Relaxed surfaces of Al5Sb3Te3 (Pmm2)

Miller indices refer to the conventional cell with roughly a = 4.3 Å, b = 12.9 Å, c = 6.1 Å. A slab's termination, or an adsorbate's site, needn't be the most stable one. Unless it was free, the lattice is the bulk crystal's, which may come from another functional.

A (100) slab (15 Al, 9 Sb and 9 Te atoms), relaxed in r2SCAN with the first 11 atoms held:
33
Lattice="6.1663 0 0 0 12.9032 0 0 0 25.0232" pbc="T T F"
Al 6.166 0 11.437
Sb 1.492 2.218 11.437
Al 6.096 4.397 11.437
Te 1.457 6.452 11.437
Al 6.096 8.506 11.437
Sb 1.492 10.685 11.437
Sb 4.594 0 13.586
Al 3.062 2.181 13.586
Te 4.463 4.43 13.586
Te 4.463 8.473 13.586
Al 3.062 10.723 13.586
Te 1.145 6.452 6.598
Sb 1.685 2.211 6.857
Sb 1.685 10.692 6.857
Al 0.432 0 7.627
Al 0.297 4.289 7.692
Al 0.297 8.614 7.692
Al 2.988 2.17 9.216
Al 2.988 10.733 9.216
Sb 4.556 0 9.272
Te 4.42 4.459 9.311
Te 4.42 8.444 9.311
Sb 1.449 2.214 15.714
Sb 1.449 10.689 15.714
Al 6.117 0 15.833
Al 6.069 4.439 15.817
Te 1.485 6.452 15.767
Al 6.069 8.464 15.817
Al 3.533 2.115 17.336
Al 3.533 10.788 17.336
Te 4.552 4.359 17.906
Te 4.552 8.544 17.906
Sb 4.811 0 18.186

A (110) slab (30 Al, 18 Sb and 18 Te atoms), relaxed in r2SCAN:
66
Lattice="12.3326 0 0 0 13.5999 0 0 0 26.5113" pbc="T T F"
Te 10.769 8.804 7.609
Te 4.359 9.311 7.561
Sb 1.772 2.208 7.73
Sb 6.932 1.581 8
Al 1.084 13.251 8.016
Te 7.062 6.158 8.446
Al 3.025 11.403 8.409
Te 1.375 6.15 8.818
Al 9.675 10.671 8.882
Sb 10.856 13.019 9.048
Al 0.286 3.882 9.102
Al 6.181 3.892 9.166
Sb 4.899 13.409 9.233
Al 5.788 8.246 9.488
Al 12.287 8.19 9.642
Al 9.018 1.31 9.816
Al 3.064 1.584 9.987
Sb 7.565 10.163 10.387
Sb 1.527 10.283 10.413
Te 10.496 3.456 10.639
Te 4.31 3.699 10.991
Al 6.208 12.336 11.269
Al 12.273 12.254 11.252
Te 4.421 7.449 11.688
Te 10.658 7.418 11.662
Sb 1.462 0.747 11.991
Sb 7.721 0.75 12.076
Al 3.062 9.575 12.428
Al 9.166 9.486 12.453
Al 12.139 2.72 12.727
Al 6.056 2.755 12.792
Te 1.358 4.709 13.248
Sb 4.551 11.613 13.237
Te 7.524 4.817 13.264
Sb 10.717 11.513 13.274
Al 12.222 6.771 13.719
Al 5.972 6.807 13.784
Al 3 0.041 14.058
Al 9.229 13.551 14.083
Sb 1.554 8.776 14.435
Sb 7.628 8.78 14.52
Te 4.491 2.108 14.849
Te 10.587 2.078 14.823
Al 0.042 10.791 15.243
Al 6.107 10.873 15.259
Te 10.476 5.827 15.52
Te 4.33 6.07 15.872
Sb 7.693 12.844 16.098
Sb 1.398 12.964 16.124
Al 9.23 7.943 16.524
Al 2.852 8.216 16.696
Al 6.121 1.337 16.87
Al 11.954 1.281 17.023
Al 0.015 5.634 17.345
Sb 11.066 9.717 17.279
Al 6.452 5.644 17.41
Sb 4.689 10.107 17.463
Al 3.509 12.455 17.629
Te 7.541 3.376 17.693
Te 0.896 3.368 18.066
Al 9.191 11.723 18.102
Sb 0.766 7.946 18.511
Al 7.251 9.875 18.496
Sb 7.939 7.319 18.781
Te 4.603 0.722 18.902
Te 10.526 0.215 18.95

A (132) slab (25 Al, 15 Sb and 15 Te atoms), relaxed in r2SCAN with the first 11 atoms held:
55
Lattice="10.5778 0 0 -0.1031 14.9322 0 0 0 23.1173" pbc="T T F"
Te 4.244 9.909 11.469
Al 0 0 11.647
Sb 7.915 0.013 11.626
Al 7.022 2.523 11.648
Sb 4.361 2.567 11.647
Al 3.451 5.089 11.647
Te 0.753 5.155 11.599
Te 7.833 7.501 11.589
Al 6.942 9.9 11.55
Sb 0.767 12.406 11.579
Al 3.428 12.426 11.618
Te 4.443 10.594 6.219
Sb 4.245 2.397 7.002
Sb 7.604 14.824 6.998
Sb 0.681 4.951 7.097
Te 7.698 7.434 7.182
Te 0.562 12.469 7.19
Al 3.253 12.198 7.507
Al 6.729 2.202 7.842
Al 3.178 4.644 7.858
Al 10.136 7.212 7.942
Al 10.051 14.749 7.863
Te 0.996 8.887 9.18
Te 7.666 11.12 9.247
Al 3.581 1.327 9.379
Al 10.536 3.839 9.388
Te 4.217 6.447 9.441
Al 6.933 6.408 9.424
Al 10.328 11.134 9.411
Sb 4.271 13.705 9.447
Al 6.953 13.7 9.367
Sb 0.897 1.344 9.519
Sb 7.865 3.878 9.531
Te 0.766 8.713 13.428
Sb 7.868 11.185 13.686
Sb 0.92 1.306 13.834
Al -0.023 3.806 13.787
Te 7.862 3.884 13.804
Te 4.296 6.216 13.799
Al 3.493 8.65 13.767
Sb 4.321 13.697 13.794
Al 3.593 1.308 13.877
Al -0.039 11.221 13.857
Al 6.993 13.701 13.871
Al 10.199 7.284 15.286
Al 6.907 1.975 15.356
Al 6.7 9.628 15.44
Al 3.196 11.992 15.443
Al 10.275 14.501 15.457
Te 0.656 5.061 15.945
Te 4.499 2.483 16.003
Sb 4.174 9.662 16.166
Sb 0.694 12.195 16.238
Sb 7.782 14.679 16.262
Te 8.063 7.782 16.568

A (010) slab (10 Al, 6 Sb and 6 Te atoms), relaxed in r2SCAN with the first 8 atoms held:
22
Lattice="6.1663 0 0 0 8.5945 0 0 0 25.1616" pbc="T T F"
Sb 1.492 0 11.374
Al 3.062 2.149 11.411
Sb 1.492 4.297 11.374
Al 3.062 6.446 11.411
Al 6.166 0 13.592
Sb 4.594 2.149 13.592
Al 6.166 4.297 13.592
Sb 4.594 6.446 13.592
Te 1.163 0.755 7.004
Te 1.18 3.553 7.024
Te 4.563 6.447 9.092
Al 6.093 0.134 9.205
Te 4.345 2.147 9.167
Al 6.081 4.166 9.209
Al 3.043 2.05 15.77
Sb 1.558 4.293 15.77
Al 3.036 6.537 15.768
Sb 1.384 8.593 15.883
Al 5.616 4.292 17.317
Te 4.455 2.121 18.039
Te 4.458 6.468 18.031
Al 0.335 8.591 18.545

A (121) slab (20 Al, 12 Sb and 12 Te atoms), relaxed in r2SCAN with the first 16 atoms held:
44
Lattice="7.516 0 0 -2.6021 14.7041 0 0 0 26.5704" pbc="T T F"
Al 3.595 14.487 11.236
Al 4.857 7.259 11.272
Te 2.288 6.89 12.016
Sb 1.079 14.039 11.978
Al 2.456 1.691 12.292
Te -1.406 8.643 13.024
Sb -0.061 1.276 13.051
Al 4.857 10.865 13.243
Al 6.197 3.61 13.328
Te 2.288 10.438 13.954
Sb 3.681 3.228 14.105
Al 1.138 12.796 14.33
Al 2.4 5.568 14.366
Te -0.169 5.2 15.109
Sb -1.378 12.349 15.071
Al -0.001 0 15.386
Sb 1.318 6.217 7.755
Te -0.413 13.803 7.815
Al 3.967 5.752 8.181
Sb 5.889 0.972 8.722
Al 0.948 1.108 8.757
Te 5.003 8.208 8.753
Al 0.178 8.355 8.785
Al 4.93 3.462 9.156
Te 1.261 10.457 9.64
Sb 2.41 2.945 9.985
Al -0.234 12.584 10.082
Al 1.117 5.241 10.212
Te 4.752 12.097 10.879
Sb 6.134 4.933 11.072
Sb 2.397 14.365 16.071
Te 3.259 7.094 16.395
Al 3.774 1.975 16.45
Al 2.293 9.64 16.464
Te -0.258 9.173 17.07
Sb 1.35 1.238 17.298
Al 0.846 6.835 17.486
Al -0.161 3.555 17.641
Al -1.772 11.67 17.611
Al 1.76 12.866 18.107
Te 4.887 3.38 18.283
Sb 3.382 10.796 18.599
Sb -0.609 13.659 19.119
Te 0.771 5.217 19.397
